Relaxed structures: Fm-3m HoAs(100) on Fm-3m TaN(100)

5 cells of HoAs(100) on 9 of TaN(100), with [031] along [011]; the film is strained by +2.2% and +2.2% in the plane and −0.4% along its normal. The learned potential PET-MAD placed the film on the substrate, for up to three pairs of terminations. DFT then relaxed up to 6 Å on each side of the interface, with the rest of the substrate held and the rest of the film rigid, and the same atoms of each slab alone.

The interface (20 As, 20 Ho, 54 N and 54 Ta atoms), relaxed in r2SCAN+rVV10:
148
Lattice="9.3095 0 0 0 9.3095 0 0 0 35.84" pbc="T T F"
N 2.826 3.003 6.565
N 5.929 3.003 6.565
N 9.032 3.003 6.565
N 2.826 6.106 6.565
N 5.929 6.106 6.565
N 9.032 6.106 6.565
N 2.826 9.209 6.565
N 5.929 9.209 6.565
N 9.032 9.209 6.565
Ta 1.272 1.448 6.926
Ta 4.376 1.448 6.926
Ta 7.479 1.448 6.926
Ta 1.272 4.551 6.926
Ta 4.376 4.551 6.926
Ta 7.479 4.551 6.926
Ta 1.272 7.654 6.926
Ta 4.376 7.654 6.926
Ta 7.479 7.654 6.926
Ta 2.865 3.025 8.852
Ta 5.969 3.025 8.852
Ta 9.072 3.025 8.852
Ta 2.865 6.128 8.852
Ta 5.969 6.128 8.852
Ta 9.072 6.128 8.852
Ta 2.865 9.231 8.852
Ta 5.969 9.231 8.852
Ta 9.072 9.231 8.852
N 1.314 1.476 9.103
N 4.418 1.476 9.103
N 7.521 1.476 9.103
N 1.314 4.58 9.103
N 4.418 4.58 9.103
N 7.521 4.58 9.103
N 1.314 7.683 9.103
N 4.418 7.683 9.103
N 7.521 7.683 9.103
N 2.802 3.011 11.107
N 5.905 3.011 11.107
N 9.009 3.011 11.107
N 2.802 6.114 11.107
N 5.905 6.114 11.107
N 9.009 6.114 11.107
N 2.802 9.217 11.107
N 5.905 9.217 11.107
N 9.009 9.217 11.107
Ta 1.259 1.462 11.318
Ta 4.362 1.462 11.318
Ta 7.465 1.462 11.318
Ta 1.259 4.565 11.318
Ta 4.362 4.565 11.318
Ta 7.465 4.565 11.318
Ta 1.259 7.668 11.318
Ta 4.362 7.668 11.318
Ta 7.465 7.668 11.318
Ta 3.073 0.169 13.3
Ta 6.182 0.179 13.274
Ta 9.297 0.166 13.285
Ta 0.001 3.26 13.278
Ta 3.09 3.278 13.302
Ta 6.186 3.275 13.283
Ta 0.017 6.362 13.285
Ta 3.091 6.374 13.292
Ta 6.136 6.4 13.309
N 7.736 4.835 13.491
N 7.741 7.914 13.495
N 1.539 1.715 13.576
N 4.623 1.723 13.561
N 7.731 1.713 13.602
N 1.534 4.814 13.614
N 4.626 4.811 13.612
N 1.537 7.922 13.605
N 4.614 7.941 13.62
N 9.213 0.044 15.543
N 6.162 3.26 15.548
N 3.078 0.15 15.617
N 6.089 0.139 15.557
N 3.001 3.207 15.616
N 9.248 3.178 15.569
N 3.032 6.326 15.574
N 6.177 6.262 15.557
N 9.173 6.371 15.564
Ta 7.699 4.668 15.658
Ta 7.609 7.926 15.666
Ta 1.389 1.616 15.789
Ta 7.678 1.626 15.847
Ta 4.674 1.723 15.794
Ta 1.518 7.811 15.839
Ta 1.461 4.804 15.863
Ta 4.529 4.83 15.865
Ta 4.589 7.836 15.875
N 7.578 4.852 17.681
N 7.883 7.844 17.701
Ta 6.153 0.038 17.829
Ta 2.709 0.142 17.816
Ta 0.015 0.193 17.81
Ta 3.398 3.225 17.837
Ta 6.067 3.175 17.831
Ta 9.302 3.328 17.813
Ta 0.016 6.088 17.754
Ta 6.133 6.626 17.776
N 4.526 1.436 17.891
N 1.586 1.914 17.897
Ta 3.073 6.312 17.965
N 7.718 1.704 18.066
N 1.694 4.648 18.117
N 4.787 4.939 18.111
N 1.369 7.743 18.089
N 4.417 8.024 18.109
As 1.259 0.702 20.431
Ho 7.707 1.686 20.422
As 4.832 2.638 20.43
As 8.663 4.545 20.384
As 6.75 8.104 20.373
Ho 2.004 3.634 20.586
Ho 5.725 5.273 20.579
As 3.048 6.326 20.642
Ho 0.363 7.375 20.602
Ho 4.097 9.014 20.566
As 7.706 1.669 23.325
Ho 1.185 0.74 23.361
Ho 4.919 2.603 23.36
As 2.116 3.523 23.383
Ho 8.636 4.453 23.356
As 5.859 5.394 23.38
Ho 3.055 6.326 23.414
As 0.242 7.257 23.384
Ho 6.77 8.195 23.354
As 3.989 9.129 23.376
As 1.189 0.739 26.205
Ho 7.708 1.671 26.234
As 4.913 2.601 26.205
Ho 2.122 3.533 26.234
As 8.636 4.463 26.205
Ho 5.846 5.394 26.234
As 3.051 6.325 26.205
Ho 0.26 7.256 26.234
As 6.775 8.187 26.205
Ho 3.984 9.118 26.234
Ho 1.188 0.741 29.017
Ho 4.912 2.603 29.017
Ho 8.636 4.465 29.017
Ho 3.05 6.327 29.017
Ho 6.774 8.189 29.017
As 7.708 1.672 29.156
As 2.122 3.534 29.156
As 5.846 5.395 29.156
As 0.26 7.257 29.156
As 3.984 9.119 29.156

The strained slab of Fm-3m HoAs(100) alone (20 As and 20 Ho atoms), relaxed in r2SCAN+rVV10:
40
Lattice="9.3095 0 0 0 9.3095 0 0 0 22.4" pbc="T T F"
As 0.769 0.42 6.861
As 4.493 2.282 6.861
As 8.216 4.144 6.861
As 2.631 6.005 6.861
As 6.354 7.867 6.861
Ho 7.285 1.351 7.023
Ho 1.699 3.213 7.023
Ho 5.423 5.075 7.023
Ho 9.147 6.936 7.023
Ho 3.561 8.798 7.023
Ho 0.768 0.419 9.759
As 7.285 1.35 9.804
Ho 4.492 2.281 9.759
As 1.699 3.212 9.804
Ho 8.216 4.143 9.759
As 5.423 5.074 9.804
Ho 2.63 6.004 9.759
As 9.147 6.936 9.804
Ho 6.354 7.866 9.759
As 3.561 8.797 9.804
As 0.767 0.417 12.632
As 4.491 2.279 12.632
As 8.215 4.141 12.632
As 2.629 6.003 12.632
As 6.353 7.864 12.632
Ho 7.286 1.348 12.661
Ho 1.7 3.21 12.661
Ho 5.424 5.072 12.661
Ho 9.148 6.934 12.661
Ho 3.562 8.796 12.661
Ho 0.767 0.419 15.444
Ho 4.49 2.281 15.444
Ho 8.214 4.143 15.444
Ho 2.628 6.004 15.444
Ho 6.352 7.866 15.444
As 7.286 1.349 15.584
As 1.7 3.211 15.584
As 5.424 5.073 15.584
As 9.148 6.935 15.584
As 3.562 8.797 15.584
